Relaxed structures from a DFT study of one Cl2 molecule in organosilicate glass (SiCOH) with two methyl groups to three Si (modelled as Si27C18O45H54)

They can include metastable forms, forms that only their symmetry keeps from distorting, and reference structures, such as a clean host or a free molecule. Many lattices were held, and may come from another functional. Learned potentials proposed many of the starting structures, and made any amorphous part.

A cell of the film with one added Cl2 (18 C, 2 Cl, 54 H, 45 O and 27 Si atoms), relaxed in r2SCAN+rVV10:
146
Lattice="12.579 0.0609 0.2249 0.062 11.8359 0.0011 0.2299 -0.0009 12.4264" pbc="T T T"
O 8.094 11.115 0.248
Si 4.189 0.022 0.317
C 11.286 2.071 0.287
O 3.128 10.705 0.333
H 2.82 4.283 0.439
Si 2.782 9.146 0.64
H 10.468 1.454 0.672
H 9.041 5.671 0.848
O 1.167 9.046 0.804
Si 6.804 10.29 0.839
C 10.954 9.215 0.949
H 10.081 9.871 0.934
Si 2.112 2.005 0.983
O 3.59 1.325 1.072
H 11.68 2.653 1.124
O 5.591 11.358 1.052
Si 12.51 10.149 1.194
C 2.27 3.81 1.258
H 1.293 4.296 1.346
H 5.631 4.728 1.289
H 5.994 6.462 1.282
H 10.662 5.975 1.497
C 9.699 5.499 1.707
H 4.362 5.902 1.671
H 10.812 8.463 1.73
H 9.869 4.42 1.792
C 5.424 5.679 1.793
O 1.114 1.341 2.078
H 2.826 3.985 2.185
H 4.643 8.534 2.2
C 3.553 8.6 2.217
O 7.089 9.702 2.317
H 3.156 7.632 2.537
H 8.88 2.005 2.608
O 12.589 10.863 2.669
H 9.387 11.089 2.917
H 3.284 9.326 2.994
Si 0.285 0.403 3.09
O 8.581 7.714 3.107
Si 8.944 6.146 3.256
Si 5.953 5.546 3.546
Si 8.02 9.181 3.536
O 7.575 5.307 3.585
O 11.499 1.235 3.713
C 8.723 1.942 3.692
H 10.353 9.909 3.794
C 9.377 10.395 3.763
H 8.144 1.038 3.886
H 2.466 5.379 3.905
H 8.119 2.807 3.986
O 5.201 4.299 4.266
H 0.726 5.318 4.264
O 1.193 0.151 4.409
O 5.621 6.881 4.433
O 9.983 5.982 4.506
Si 10.339 1.977 4.57
C 1.723 5.399 4.708
H 9.263 10.97 4.684
O 10.8 3.529 4.804
O 7.099 8.996 4.887
H 4.78 1.419 5.106
O 1.751 2.59 5.232
H 1.796 6.373 5.203
H 6.479 1.8 5.428
Si 10.223 4.821 5.601
Si 6.401 7.711 5.591
Si 1.462 1.073 5.708
C 5.455 1.95 5.783
Si 5.092 3.741 5.803
Si 2.044 4.051 5.914
O 10.261 1.32 6.065
Cl 11.461 10.001 6.214
O 8.819 4.468 6.345
O 7.556 6.775 6.259
H 7.269 11.269 6.302
O 3.603 4.08 6.398
Cl 10.045 8.624 6.436
O 2.714 0.503 6.542
H 0.747 8.117 6.645
O 0.169 0.981 6.662
O 6.175 4.545 6.722
O 11.315 5.282 6.713
H 5.374 1.495 6.771
O 5.369 8.101 6.768
Si 7.578 5.31 7
H 8.127 0.729 7.085
H 8.816 10.916 7.094
O 1.066 4.179 7.224
C 7.906 11.513 7.16
Si 11.256 1.434 7.339
O 4.049 10.231 7.344
C 0.493 7.865 7.676
Si 2.904 11.286 7.761
O 11.303 2.947 7.901
Si 12.073 4.388 7.867
H 12.048 7.551 7.896
O 1.513 10.506 7.939
H 1.149 7.046 7.987
Si 4.954 9.065 7.996
O 10.742 0.416 8.481
H 4.1 3.183 8.746
O 6.261 9.731 8.665
Si 6.987 11.196 8.704
C 7.819 5.543 8.807
Si 0.755 9.331 8.768
O 5.824 0.555 8.859
H 8.71 6.149 9.003
O 3.227 0.212 9.127
O 4.149 8.268 9.148
H 2.461 5.722 9.2
H 6.958 6.066 9.24
H 7.931 4.584 9.324
C 11.905 5.067 9.567
O 11.98 10.094 9.579
Si 4.527 0.976 9.746
H 12.277 6.083 9.695
C 4.277 2.792 9.754
Si 11.428 11.6 9.834
H 10.852 5.04 9.866
O 1.698 8.845 10.007
O 7.897 11.138 10.041
H 5.143 3.315 10.174
C 2.707 6.099 10.196
O 12.534 0.784 10.344
H 12.46 4.413 10.25
Si 3.012 7.912 10.27
H 8.642 2.307 10.433
H 3.396 3.032 10.358
H 3.624 5.589 10.513
H 1.91 5.807 10.887
O 10.285 11.534 10.977
H 6.35 9.268 11.12
O 4.809 0.402 11.231
C 8.258 1.796 11.324
H 7.17 1.925 11.349
Si 8.709 11.829 11.257
Si 0.245 0.945 11.713
O 3.501 8.258 11.785
O 1.699 1.662 11.935
H 11.094 2.768 11.983
H 7.573 8.323 11.967
C 6.656 8.911 12.107
H 8.673 2.288 12.207
O 0.322 11.282 12.318
H 11.231 8.702 12.407
H 5.876 8.243 12.476

A cell of the film with one added Cl2 (18 C, 2 Cl, 54 H, 45 O and 27 Si atoms), relaxed in r2SCAN+rVV10:
146
Lattice="12.579 0.0609 0.2249 0.062 11.8359 0.0011 0.2299 -0.0009 12.4264" pbc="T T T"
C 6.603 8.919 0.148
H 7.444 8.22 0.202
C 11.367 2.432 0.255
O 8.131 11.306 0.258
H 10.399 1.94 0.392
H 2.893 4.331 0.407
Si 4.353 11.834 0.379
H 5.716 8.417 0.542
O 1.038 9.229 0.502
Si 2.661 9.167 0.466
O 3.221 10.692 0.452
H 8.995 5.717 0.718
O 3.679 1.359 1.005
Si 2.209 2.052 0.965
C 10.853 9.448 1.023
Si 12.45 10.333 1.144
Si 6.99 10.464 1.071
H 11.704 2.78 1.237
H 5.646 4.669 1.222
H 6.069 6.388 1.185
H 10.001 10.107 1.209
O 5.665 11.406 1.216
C 2.393 3.851 1.254
H 10.609 6.112 1.334
H 1.424 4.339 1.409
H 9.91 4.516 1.645
C 9.678 5.583 1.564
H 4.415 5.891 1.568
C 5.467 5.638 1.705
H 10.81 8.6 1.712
C 3.203 8.319 2.006
O 1.243 1.385 2.083
H 3.006 4.009 2.146
H 2.774 7.314 2.075
H 4.283 8.246 2.147
O 0.152 10.838 2.432
H 9.002 1.966 2.477
O 7.535 10.168 2.576
H 2.804 8.897 2.849
O 8.47 7.741 2.954
Si 0.423 0.437 3.092
Si 8.921 6.19 3.125
C 8.841 1.747 3.539
O 7.605 5.291 3.499
Si 5.978 5.487 3.462
H 8.462 0.723 3.605
O 11.635 1.261 3.717
Si 8.176 9.173 3.69
H 10.48 10.072 3.68
H 2.622 5.354 3.761
H 8.066 2.432 3.898
O 5.249 4.19 4.116
H 0.908 5.504 4.211
O 1.323 0.167 4.413
O 9.969 6.083 4.377
O 5.612 6.783 4.399
C 9.71 9.865 4.426
Si 10.402 2 4.469
O 10.754 3.593 4.579
C 1.93 5.458 4.601
H 4.768 1.272 4.916
O 7.093 8.905 4.891
H 9.512 10.788 4.978
O 1.747 2.639 5.146
H 2.153 6.414 5.087
H 10.117 9.135 5.137
H 6.478 1.612 5.213
Si 10.265 4.888 5.431
C 5.464 1.787 5.585
Si 5.154 3.59 5.64
Si 6.362 7.628 5.569
Si 1.508 1.136 5.695
Si 2.148 4.086 5.803
O 10.295 1.447 6.006
O 3.701 3.986 6.284
O 8.928 4.516 6.271
O 7.47 6.694 6.312
H 7.345 11.146 6.322
O 6.284 4.334 6.537
O 11.442 5.345 6.451
O 2.746 0.663 6.608
O 0.188 1.038 6.608
H 5.388 1.331 6.575
H 12.142 9.173 6.649
O 5.297 8.104 6.678
H 0.768 7.863 6.751
Si 7.599 5.183 6.94
H 8.261 0.555 7.116
O 1.174 4.301 7.1
H 8.856 10.709 7.144
O 4.113 10.347 7.227
C 7.978 11.357 7.191
Si 11.299 1.576 7.273
C 12.539 8.511 7.427
Si 12.17 4.539 7.684
H 11.745 7.822 7.716
O 11.402 3.102 7.792
Si 2.978 11.369 7.753
Si 4.899 9.097 7.887
O 1.598 10.582 7.94
O 10.75 0.609 8.443
Cl 9.135 8.132 8.516
Si 0.614 9.468 8.583
O 6.195 9.674 8.662
Si 7.014 11.091 8.723
C 7.698 5.152 8.778
O 5.923 0.517 8.873
H 4.326 3.144 8.858
O 3.964 8.317 8.938
H 7.442 4.144 9.119
H 2.498 5.622 9.134
O 3.336 0.196 9.163
H 8.689 5.402 9.163
H 6.977 5.848 9.221
C 12.008 5.375 9.307
H 12.508 6.346 9.349
H 10.957 5.518 9.574
O 12.009 10.34 9.576
O 1.43 8.568 9.668
Si 4.65 0.913 9.808
Si 11.425 11.825 9.817
C 4.413 2.732 9.871
H 8.3 2.22 10.088
H 12.464 4.733 10.069
C 2.759 6.055 10.105
Si 2.862 7.888 10.056
O 7.907 11.005 10.076
O 12.509 1.022 10.346
H 3.483 2.964 10.4
H 5.24 3.242 10.374
H 3.732 5.646 10.4
Cl 9.717 8.104 10.411
H 2.018 5.72 10.838
O 10.264 11.731 10.933
C 8.13 1.839 11.101
Si 8.607 0.061 11.198
O 4.944 0.261 11.268
H 7.074 1.977 11.348
O 3.341 8.427 11.517
H 6.649 9.14 11.517
Si 0.226 1.187 11.712
H 8.718 2.454 11.79
O 1.745 1.75 11.931
H 11.445 3.307 12.041
H 10.994 9.068 12.424
O 12.731 11.614 12.593

A cell of the film (18 C, 54 H, 45 O and 27 Si atoms), relaxed in r2SCAN+rVV10:
144
Lattice="12.579 0.0609 0.2249 0.062 11.8359 0.0011 0.2299 -0.0009 12.4264" pbc="T T T"
H 10.345 2.273 0.237
H 7.522 8.291 0.165
C 11.379 2.628 0.278
C 6.615 8.896 0.271
O 0.938 9.35 0.349
O 8.11 11.336 0.278
O 12.314 11.759 0.273
Si 2.55 9.166 0.406
Si 4.321 11.782 0.45
H 2.911 4.327 0.486
O 3.212 10.63 0.633
H 9.043 5.868 0.714
H 5.887 8.317 0.846
O 3.664 1.338 1.025
Si 2.2 2.043 1.004
C 10.77 9.512 1.078
Si 12.366 10.4 1.143
Si 7 10.485 1.119
H 6.078 6.129 1.153
H 11.622 2.829 1.328
C 2.368 3.841 1.302
H 5.603 4.432 1.336
H 10.665 6.224 1.329
O 5.664 11.41 1.262
H 1.384 4.313 1.394
H 9.945 10.168 1.361
C 9.732 5.695 1.547
H 9.954 4.624 1.585
H 4.434 5.72 1.66
H 2.548 7.068 1.689
H 10.772 8.64 1.738
C 5.483 5.437 1.757
C 2.958 8.074 1.829
H 4.029 7.987 2.024
O 1.236 1.383 2.124
H 2.916 4.01 2.232
O 0.18 10.809 2.442
H 9.008 1.935 2.506
O 7.592 10.228 2.611
H 2.497 8.495 2.73
O 8.502 7.779 3.032
Si 0.433 0.407 3.118
Si 8.99 6.234 3.139
O 7.701 5.29 3.49
Si 6.07 5.424 3.497
H 8.453 0.713 3.649
C 8.844 1.732 3.571
O 11.632 1.211 3.741
Si 8.184 9.219 3.737
H 10.488 10.091 3.779
H 8.077 2.429 3.922
H 2.829 5.427 3.914
H 1.071 5.387 4.183
O 5.43 4.16 4.29
O 5.667 6.781 4.323
O 1.346 0.149 4.429
O 10.068 6.082 4.362
Si 10.412 1.974 4.489
C 9.706 9.889 4.515
O 10.784 3.565 4.576
C 2.046 5.429 4.677
O 7.03 8.971 4.875
H 9.518 10.807 5.078
H 5.004 1.29 5.152
O 1.931 2.597 5.19
H 2.117 6.386 5.207
H 10.093 9.14 5.215
Si 10.339 4.882 5.417
Si 6.379 7.632 5.511
H 6.686 1.661 5.567
Si 1.584 1.105 5.711
Si 5.298 3.627 5.836
C 5.644 1.83 5.857
Si 2.267 4.049 5.872
O 10.321 1.434 6.033
O 7.558 6.746 6.188
O 8.999 4.558 6.275
O 3.807 3.998 6.406
O 11.542 5.307 6.425
H 7.37 11.051 6.401
O 2.782 0.547 6.632
O 0.248 1.085 6.604
O 5.298 7.986 6.65
H 5.502 1.393 6.848
O 6.38 4.429 6.755
H 11.651 9.353 6.887
Si 7.724 5.313 6.96
H 12.679 7.917 6.958
O 1.237 4.228 7.134
O 4.088 10.195 7.244
H 8.77 10.377 7.249
H 8.413 0.283 7.287
Si 11.347 1.57 7.282
C 7.988 11.141 7.3
C 12.086 8.609 7.564
Si 12.231 4.509 7.686
Si 2.936 11.21 7.743
O 11.426 3.092 7.819
O 1.53 10.439 7.827
Si 4.871 8.933 7.883
H 11.263 8.043 8.012
O 10.827 0.565 8.432
Si 0.508 9.438 8.595
O 6.158 9.476 8.705
H 4.148 2.906 8.799
C 8.004 5.598 8.754
Si 6.959 10.903 8.791
O 5.839 0.304 8.916
H 8.805 6.329 8.909
O 3.912 8.111 8.879
H 7.097 5.999 9.22
O 3.308 11.813 9.198
H 8.276 4.673 9.272
C 12.047 5.393 9.282
H 12.559 6.357 9.303
H 2.471 5.473 9.379
H 10.989 5.551 9.515
O 1.36 8.429 9.545
O 12.094 10.4 9.747
Si 4.555 0.725 9.829
C 4.314 2.544 9.821
Si 11.426 11.864 9.869
H 7.992 2.088 9.957
Si 2.798 7.83 10.029
H 12.475 4.769 10.074
H 5.178 3.078 10.229
O 7.842 10.855 10.156
C 2.698 6.015 10.303
O 12.44 1.123 10.411
H 3.427 2.805 10.407
H 3.663 5.65 10.671
O 10.192 11.765 10.899
C 7.973 1.773 11.006
H 1.934 5.763 11.046
Si 8.599 11.86 11.188
O 4.844 0.124 11.31
H 6.951 1.891 11.378
O 3.269 8.573 11.399
H 8.614 2.454 11.575
H 6.434 9.066 11.696
Si 12.741 1.354 11.998
O 1.717 1.749 11.979
H 11.665 3.572 12.154
H 10.818 9.17 12.479

A cell of the film with one added Cl2 (18 C, 2 Cl, 54 H, 45 O and 27 Si atoms), relaxed in r2SCAN+rVV10:
146
Lattice="12.1381 -0.1756 0.0355 -0.1779 12.2876 0.3125 0.0369 0.3095 12.2571" pbc="T T T"
O 1.092 7.267 0.198
H 10.791 5.104 0.326
C 4.459 10.6 0.526
H 4.006 9.601 0.559
H 9.287 3.094 0.706
O 1.931 11.784 0.664
C 9.847 2.171 0.867
O 4.113 1.036 1.047
H 9.129 1.359 1.027
Si 10.64 9.301 0.978
H 5.459 10.541 0.963
O 7.104 4.544 1.093
O 4.75 6.813 1.194
Si 5.511 1.796 1.268
H 11.984 4.285 1.334
C 11.319 5.151 1.283
H 8.257 8.911 1.332
O 11.724 10.493 1.26
H 8.617 10.645 1.326
Si 0.111 6.891 1.445
Si 3.364 11.792 1.399
O 11.191 7.937 1.65
C 8.979 9.667 1.658
O 6.63 0.728 1.775
H 10.418 2.289 1.794
H 10.572 5.062 2.08
O 5.415 2.994 2.369
Si 6.54 4.172 2.593
O 1.029 6.762 2.777
Si 4.979 6.811 2.781
H 8.977 9.67 2.751
O 3.177 11.446 2.975
H 8.479 2.824 3.214
O 5.796 5.48 3.224
O 5.864 8.1 3.206
O 8.636 0.028 3.308
O 6.413 10.672 3.254
O 2.166 9.062 3.358
Si 6.856 12.224 3.44
H 11.467 11.934 3.485
O 3.564 6.816 3.552
C 7.903 3.627 3.685
Si 2.101 7.483 3.733
H 0.655 1.453 3.925
H 8.585 4.454 3.906
H 10.953 10.348 4.035
Si 5.87 9.422 4.133
Si 2.941 10.293 4.072
H 2.287 2.09 4.167
H 0.895 3.176 4.28
C 11.063 11.392 4.344
O 6.296 0.578 4.415
H 10.885 6.025 4.367
C 1.247 2.162 4.506
H 7.521 3.244 4.634
O 4.366 9.742 4.627
H 10.813 7.749 4.747
Si 9.449 12.052 4.902
H 11.803 11.409 5.149
C 10.916 6.751 5.185
O 1.638 7.318 5.265
O 2.122 10.852 5.339
O 9.737 1.182 5.378
O 6.808 9.224 5.429
Cl 6.374 5.802 5.807
H 10.048 6.575 5.83
O 4.196 0.135 5.921
O 8.752 10.948 5.871
Si 5.786 0.401 5.96
H 10.155 4.177 5.998
Si 0.345 6.794 6.109
Si 1.153 1.874 6.325
H 5.688 2.797 6.468
O 0.64 5.247 6.523
Si 7.461 10.238 6.545
Si 2.674 11.622 6.681
O 1.737 0.429 6.781
Si 10.178 1.873 6.787
C 9.683 3.64 6.825
H 8.603 3.788 6.758
H 3.744 5.556 6.834
O 11.781 1.755 6.949
C 6.119 1.912 6.949
O 6.358 11.384 6.915
H 7.189 2.072 7.103
O 2.022 3.041 7.06
O 0.261 7.721 7.435
Si 1.661 4.535 7.584
H 8.632 8.466 7.691
H 3.715 9.682 7.737
H 10.036 4.096 7.758
C 3.211 5.502 7.789
Cl 6.791 5.879 7.756
H 5.651 1.812 7.935
O 9.451 1.054 7.99
C 7.952 9.264 8.007
C 2.993 10.445 8.05
H 3.007 6.526 8.12
H 2.071 9.943 8.353
H 3.88 5.037 8.522
H 7.079 8.8 8.469
H 8.468 9.873 8.753
H 9.746 6.885 8.934
H 3.396 10.963 8.927
O 0.818 4.412 8.973
Si -0.076 7.898 9.005
O 11.779 9.314 9.258
Si 9.464 0.402 9.47
H 10.854 5.645 9.552
C 10.615 6.713 9.578
H 6.998 11.803 9.58
H 7.356 3.97 9.651
O 10.135 11.297 9.725
O 1.262 7.491 9.835
H 2.084 1.75 10.025
H 6.275 7.701 10.036
H 3.339 2.995 10.149
H 7.209 1.017 10.21
C 7.56 12.364 10.334
H 8.104 5.414 10.36
Si 11.237 10.325 10.382
O 10.196 1.417 10.5
Si 1.123 3.957 10.504
C 2.398 2.639 10.584
C 7.781 4.388 10.57
H 10.326 6.983 10.6
H 8.672 3.801 10.81
O 0.312 11.387 10.979
C 6.184 7.93 11.103
O 11.84 3.338 11.194
Si 1.864 6.875 11.196
O 3.445 7.194 11.207
H 5.95 8.994 11.202
O 1.628 5.282 11.308
H 7.55 11.789 11.267
H 2.604 2.344 11.616
O 5.25 5.288 11.569
H 7.161 7.753 11.568
O 10.575 9.463 11.601
Si 11.016 2.053 11.743
H 4.59 11.194 11.729
Si 4.891 6.861 11.85
Si 6.532 4.335 11.91
O 6.028 2.789 12.128
O 12.1 0.979 12.302
Si 0.436 11.977 12.494

A cell of the film with one added Cl2 (18 C, 2 Cl, 54 H, 45 O and 27 Si atoms), relaxed in r2SCAN+rVV10:
146
Lattice="12.1381 -0.1756 0.0355 -0.1779 12.2876 0.3125 0.0369 0.3095 12.2571" pbc="T T T"
O 12.058 0.626 0.19
O 1.226 7.155 0.238
H 10.852 5.128 0.347
C 4.496 10.659 0.377
Si 0.38 11.617 0.376
H 9.328 3.148 0.625
O 1.929 11.728 0.741
C 9.864 2.223 0.847
H 5.466 10.489 0.852
H 9.127 1.426 1.001
O 4.109 0.978 1.148
O 7.174 4.403 1.097
Si 10.772 9.143 1.204
Si 5.541 1.689 1.31
H 12.039 4.192 1.255
C 11.415 5.088 1.284
O 4.626 6.582 1.31
O 11.736 10.446 1.426
Si 3.396 11.724 1.399
Si 0.294 6.76 1.514
H 8.642 10.293 1.537
O 6.642 0.574 1.749
H 8.454 8.54 1.675
H 10.39 2.37 1.795
O 11.475 7.853 1.88
C 9.108 9.382 1.926
H 10.696 4.975 2.104
O 5.525 2.866 2.431
Si 6.654 4.046 2.621
O 1.247 6.492 2.805
Si 5.039 6.618 2.865
O 3.304 11.233 2.937
H 9.136 9.462 3.017
O 5.929 7.939 3.164
O 6.456 10.495 3.174
H 0.168 2.479 3.33
O 5.92 5.334 3.269
O 2.292 8.844 3.334
H 11.709 0.013 3.37
H 8.538 2.638 3.352
Si 6.816 12.057 3.42
H 1.585 3.52 3.528
C 8.038 3.542 3.708
O 8.401 12.211 3.683
H 8.783 4.344 3.77
O 3.703 6.629 3.772
Si 2.226 7.289 3.801
H 11.149 10.596 3.892
C 0.682 3.15 4.027
Si 3.036 10.099 4.041
Si 5.947 9.258 4.089
H 0.033 4.011 4.219
O 6.128 0.33 4.354
H 10.926 6.178 4.425
C 11.116 11.571 4.383
O 4.455 9.572 4.628
H 7.676 3.343 4.721
H 10.835 7.885 4.877
Si 9.424 11.987 4.941
O 2.005 0.966 5.238
H 11.781 11.518 5.249
C 10.947 6.869 5.274
O 1.688 7.224 5.314
O 2.169 10.677 5.263
O 6.915 9.074 5.366
O 9.549 1.089 5.479
Si 1.116 2.272 5.586
Si 5.763 0.188 5.947
H 10.076 6.658 5.905
O 8.874 10.757 5.857
Si 0.368 6.891 6.204
H 5.592 2.592 6.306
H 10.018 4.08 6.26
Si 2.425 11.931 6.285
O 4.027 12.114 6.448
O 11.931 1.636 6.452
Si 7.551 10.069 6.507
O 2.007 3.206 6.581
Si 10.343 1.7 6.767
C 6.118 1.772 6.807
H 7.19 1.988 6.806
O 0.539 5.375 6.766
H 3.721 5.669 6.841
O 6.481 11.249 6.861
C 9.81 3.427 7.113
H 8.743 3.497 7.347
Si 1.691 4.492 7.518
O 0.365 7.919 7.458
H 8.801 8.383 7.71
H 0.498 11.53 7.719
H 5.77 1.732 7.844
C 3.257 5.414 7.8
Cl 4.143 8.963 7.783
C 1.575 11.64 7.883
O 10.023 0.722 8.019
H 10.374 3.813 7.969
C 7.99 9.069 7.976
H 1.897 0.202 8.248
H 7.129 8.476 8.297
H 3.968 4.801 8.366
H 3.098 6.343 8.354
H 1.925 10.738 8.387
H 8.332 9.682 8.814
O 1.001 4.006 8.908
H 9.944 6.678 8.884
Si 0.018 7.934 9.039
O 11.691 9.28 9.398
H 7.071 11.968 9.357
Si 9.58 0.322 9.52
H 11.164 5.528 9.455
C 10.822 6.565 9.529
Cl 4.439 9.987 9.456
H 7.351 1.348 9.637
H 7.214 4.107 9.591
C 7.757 0.339 9.757
O 1.382 7.596 9.863
O 9.944 11.102 10.122
H 2.324 1.629 10.373
H 3.522 2.938 10.411
H 6.522 7.716 10.373
Si 1.252 3.832 10.502
C 7.745 4.28 10.535
H 8.22 5.265 10.469
O 10.276 1.358 10.552
H 8.533 3.526 10.619
H 10.498 6.752 10.56
Si 11.18 10.192 10.612
C 2.566 2.596 10.825
O 1.675 5.271 11.129
O 0.24 11.327 11.128
H 7.332 12.295 11.085
O 11.964 3.249 11.207
Si 1.966 6.854 11.173
O 3.557 7.129 11.209
C 6.348 7.787 11.451
O 5.266 5.168 11.628
H 6.197 8.841 11.697
H 4.704 11.451 11.663
Si 11.077 2.022 11.791
O 10.692 9.234 11.837
H 2.713 2.438 11.896
Si 6.552 4.21 11.929
Si 4.932 6.733 11.969
H 7.259 7.451 11.962
O 6.03 2.672 12.157
H 4.051 9.999 12.457

A cell of the film with one added Cl2 (18 C, 2 Cl, 54 H, 45 O and 27 Si atoms), relaxed in r2SCAN+rVV10:
146
Lattice="12.1381 -0.1756 0.0355 -0.1779 12.2876 0.3125 0.0369 0.3095 12.2571" pbc="T T T"
H 10.553 5.229 0.358
C 4.451 10.514 0.638
H 3.975 9.53 0.727
O 1.978 11.814 0.663
H 9.252 3.027 0.752
Si 10.564 9.457 0.814
C 9.899 2.166 0.934
O 4.245 1.003 0.968
H 8.141 9.271 1.004
O 5.007 7.001 1.111
H 5.453 10.454 1.07
H 8.642 10.97 1.091
H 9.264 1.315 1.203
O 7.133 4.569 1.185
O 11.726 10.559 1.16
Si 5.626 1.765 1.28
H 11.768 4.402 1.33
C 11.108 5.27 1.301
Si -0.098 7.014 1.399
C 8.902 9.952 1.401
Si 3.404 11.808 1.421
Cl 1.488 2.715 1.547
O 10.969 8.057 1.51
O 6.721 0.687 1.823
H 10.523 2.399 1.802
H 10.378 5.183 2.113
Cl 2.436 4.275 2.34
O 5.479 2.935 2.401
H 8.837 9.912 2.49
Si 6.475 4.216 2.653
Si 4.947 6.874 2.71
O 0.808 7.034 2.743
O 3.179 11.583 3.02
O 5.575 5.464 3.179
O 3.416 6.944 3.229
O 5.824 8.084 3.332
O 6.461 10.652 3.349
O 8.684 0.005 3.426
O 2.093 9.24 3.365
H 8.42 3.006 3.544
H 11.495 11.747 3.526
Si 6.909 12.206 3.511
Si 2.006 7.641 3.619
C 7.784 3.834 3.876
H 10.831 10.177 3.953
H 8.421 4.708 4.051
Si 2.918 10.42 4.106
H 0.648 1.094 4.23
Si 5.836 9.43 4.214
C 11.052 11.176 4.346
H 2.21 1.906 4.363
H 10.9 6.004 4.404
O 6.322 0.584 4.46
H 0.723 2.853 4.452
O 4.324 9.806 4.638
C 1.18 1.898 4.737
H 7.336 3.546 4.831
H 10.81 7.725 4.801
Si 9.508 11.926 4.986
H 11.801 11.056 5.134
C 10.962 6.725 5.223
O 1.686 7.364 5.172
O 2.141 10.975 5.404
O 9.905 1.013 5.51
O 6.71 9.212 5.551
H 10.394 4.006 5.827
H 10.142 6.523 5.92
O 8.773 10.823 5.929
O 4.258 0.166 6.025
Si 5.847 0.437 6.018
Si 0.442 6.798 6.061
O 0.796 5.252 6.431
H 5.646 2.813 6.535
Si 1.182 1.74 6.564
H 8.834 3.819 6.645
Si 7.447 10.205 6.629
C 9.902 3.601 6.715
Si 2.771 11.601 6.79
Si 10.26 1.808 6.887
H 3.888 5.425 6.917
C 6.188 1.967 6.972
H 7.253 2.201 7.018
O 6.431 11.433 6.985
O 1.865 0.356 7.08
O 11.827 1.589 7.244
O 2.029 3.001 7.157
O 0.394 7.709 7.402
H 10.309 4.126 7.587
Si 1.708 4.535 7.58
H 3.897 9.583 7.576
C 3.293 5.443 7.836
H 8.177 8.216 7.791
H 5.831 1.843 8.001
C 3.192 10.3 8.011
O 9.367 1.194 8.101
H 3.105 6.489 8.101
C 7.89 9.224 8.106
H 2.3 9.757 8.331
H 3.893 4.994 8.636
H 8.726 9.671 8.65
H 7.044 9.134 8.788
O 0.768 4.513 8.913
H 9.797 7.102 8.899
H 3.654 10.741 8.902
Si 0.03 7.933 8.959
O 11.97 9.366 9.196
H 7.029 11.689 9.43
Si 9.465 0.324 9.465
H 10.817 5.757 9.451
C 10.659 6.837 9.52
O 10.295 11.358 9.48
H 7.375 4.219 9.683
H 5.854 7.525 9.708
O 1.331 7.467 9.817
H 1.954 1.776 9.859
H 3.193 3.03 9.931
Si 11.357 10.415 10.247
C 7.607 12.056 10.283
H 7.239 0.608 10.418
C 2.29 2.652 10.426
Si 0.994 3.962 10.431
H 8.147 5.577 10.512
C 7.825 4.538 10.63
H 10.405 7.089 10.555
O 10.102 1.207 10.666
C 5.941 7.869 10.745
H 8.717 3.926 10.793
H 5.633 8.919 10.783
O 0.386 11.495 10.909
O 11.68 3.293 11.02
H 6.997 7.816 11.033
H 7.664 11.257 11.031
Si 1.756 6.829 11.236
O 1.431 5.252 11.324
H 2.576 2.333 11.428
O 3.333 7.061 11.407
O 10.589 9.607 11.439
O 5.261 5.258 11.669
Si 10.981 2.023 11.751
Si 4.872 6.84 11.825
H 4.585 11.046 11.826
Si 6.598 4.368 11.985
O 0.056 1.24 12.249
O 6.184 2.79 12.169
O 0.934 7.6 12.396
Si 0.495 12.04 12.442
